Relaxed point defects in NiIr3 (I4/mmm)

Each is one defect in a periodic cell, named by the atoms that it adds and removes. Nearby atoms may have rearranged, and its site needn't be the most stable one. Unless it was free, the lattice is the bulk crystal's, which may come from another functional.

Yb in place of one Ni atom (Ir48Ni15Yb, net moment 15 μB), relaxed in r2SCAN:
64
Lattice="7.5373 7.5373 0 0 -7.5373 7.5613 15.0746 -15.0746 15.1227" pbc="T T T"
Yb 0.004 0.002 0.002
Ir 1.947 1.946 0.001
Ni 3.772 3.771 0.001
Ir 5.598 5.596 0.001
Ir 0.004 -3.766 3.782
Ir 3.772 -3.767 3.782
Ni 1.888 -1.882 3.783
Ni 5.657 -1.882 3.781
Ir 3.773 0.002 3.782
Ni 5.657 1.886 3.781
Ir 7.541 -1.915 5.619
Ir 5.625 0.002 5.622
Ir 9.457 0.002 5.622
Ir 7.541 1.919 5.619
Ir 1.889 -3.76 5.664
Ir 5.656 -3.773 5.664
Ir 3.766 -1.883 5.664
Ir 11.317 1.887 5.664
Ni 3.769 -7.535 7.563
Ni 7.541 -7.535 7.563
Ir 5.657 -5.651 7.563
Ir 9.425 -5.651 7.563
Ni 7.541 -3.762 7.563
Ni 11.31 -3.766 7.563
Ir 9.484 -1.942 7.563
Ir 13.195 -1.881 7.563
Ir 7.541 -9.417 9.449
Ir 5.66 -7.535 9.449
Ir 9.423 -7.535 9.449
Ir 7.541 -5.653 9.449
Ir 3.779 -9.42 9.461
Ir 11.303 -5.65 9.461
Ir 9.426 -3.773 9.462
Ir 13.193 -3.76 9.461
Ir 7.541 -11.304 11.343
Ir 11.31 -11.304 11.344
Ni 9.426 -9.419 11.342
Ni 13.194 -9.419 11.344
Ir 7.541 -7.535 11.34
Ir 11.31 -7.535 11.343
Ir 15.079 -7.535 11.347
Ni 9.426 -5.651 11.342
Ni 13.194 -5.652 11.344
Ni 16.963 -5.651 11.344
Ir 7.541 -13.19 13.238
Ir 9.426 -11.31 13.225
Ir 13.193 -11.297 13.225
Ir 11.316 -9.42 13.226
Ir 15.079 -9.417 13.238
Ir 13.197 -7.535 13.238
Ir 16.96 -7.535 13.237
Ir 18.841 -5.65 13.225
Ni 11.313 -15.073 15.124
Ir 13.135 -13.129 15.124
Ni 15.079 -11.308 15.124
Ir 16.963 -9.419 15.124
Ir 11.303 -16.957 17.023
Ir 18.854 -13.187 17.023
Ir 16.964 -11.297 17.023
Ir 20.73 -11.31 17.023
Ir 15.079 -16.989 17.068
Ir 13.163 -15.072 17.065
Ir 16.995 -15.073 17.065
Ir 15.078 -13.155 17.068

Yb in place of one Ir atom (Ir47Ni16Yb, net moment 18 μB), relaxed in r2SCAN:
64
Lattice="7.5373 7.5373 0 0 -7.5373 7.5613 15.0746 -15.0746 15.1227" pbc="T T T"
Ni 3.769 3.769 0
Ir 1.923 0 1.821
Ir 7.537 5.614 1.821
Ir 3.769 -3.769 3.781
Ni 1.924 -1.924 3.781
Ni 5.654 -1.883 3.781
Ir 7.537 0 3.781
Ni 5.654 1.883 3.781
Ni 9.421 1.883 3.781
Ir 1.888 -3.767 5.662
Ir 5.649 -3.771 5.662
Ir 3.767 -1.888 5.662
Ir 7.537 -1.889 5.662
Ir 5.648 0 5.662
Ir 9.426 0 5.662
Ir 7.537 1.889 5.662
Ir 11.308 1.888 5.662
Ir 1.895 -5.642 7.545
Ir 5.642 -1.895 7.545
Ir 9.432 -1.895 7.545
Ni 3.769 -7.537 7.561
Ir 5.642 -5.642 7.578
Ir 9.432 -5.642 7.578
Ni 7.537 -3.769 7.561
Ni 11.306 -3.769 7.561
Ir 13.18 -1.895 7.578
Ir 3.767 -9.425 9.461
Ir 7.537 -9.426 9.46
Ir 5.648 -7.537 9.46
Ir 9.426 -7.537 9.46
Ir 7.537 -5.648 9.46
Ir 11.308 -5.649 9.461
Ir 9.425 -3.767 9.461
Ir 13.187 -3.771 9.461
Ir 11.306 -11.306 11.342
Ni 13.151 -9.461 11.342
Ni 9.421 -9.421 11.342
Ir 11.348 -7.537 11.342
Yb 15.075 -7.537 11.342
Ni 13.151 -5.613 11.342
Ni 16.999 -5.613 11.342
Ir 15.075 -3.81 11.342
Ir 9.425 -11.308 13.223
Ir 13.187 -11.304 13.223
Ir 11.308 -9.425 13.223
Ir 18.841 -5.649 13.223
Ir 7.537 -13.152 13.301
Ir 15.075 -9.46 13.301
Ir 13.152 -7.537 13.301
Ir 16.997 -7.537 13.301
Ni 11.306 -15.075 15.123
Ni 15.075 -15.075 15.132
Ir 13.18 -13.18 15.106
Ni 15.075 -11.306 15.123
Ir 16.97 -9.432 15.139
Ni 15.075 -7.537 15.114
Ir 13.152 -15.075 16.944
Ir 15.075 -13.152 16.944
Ir 11.308 -16.963 17.022
Ir 18.841 -13.187 17.022
Ir 16.963 -11.308 17.022
Ir 20.724 -11.304 17.022
Ir 15.075 -18.802 18.903
Ir 18.802 -15.075 18.903
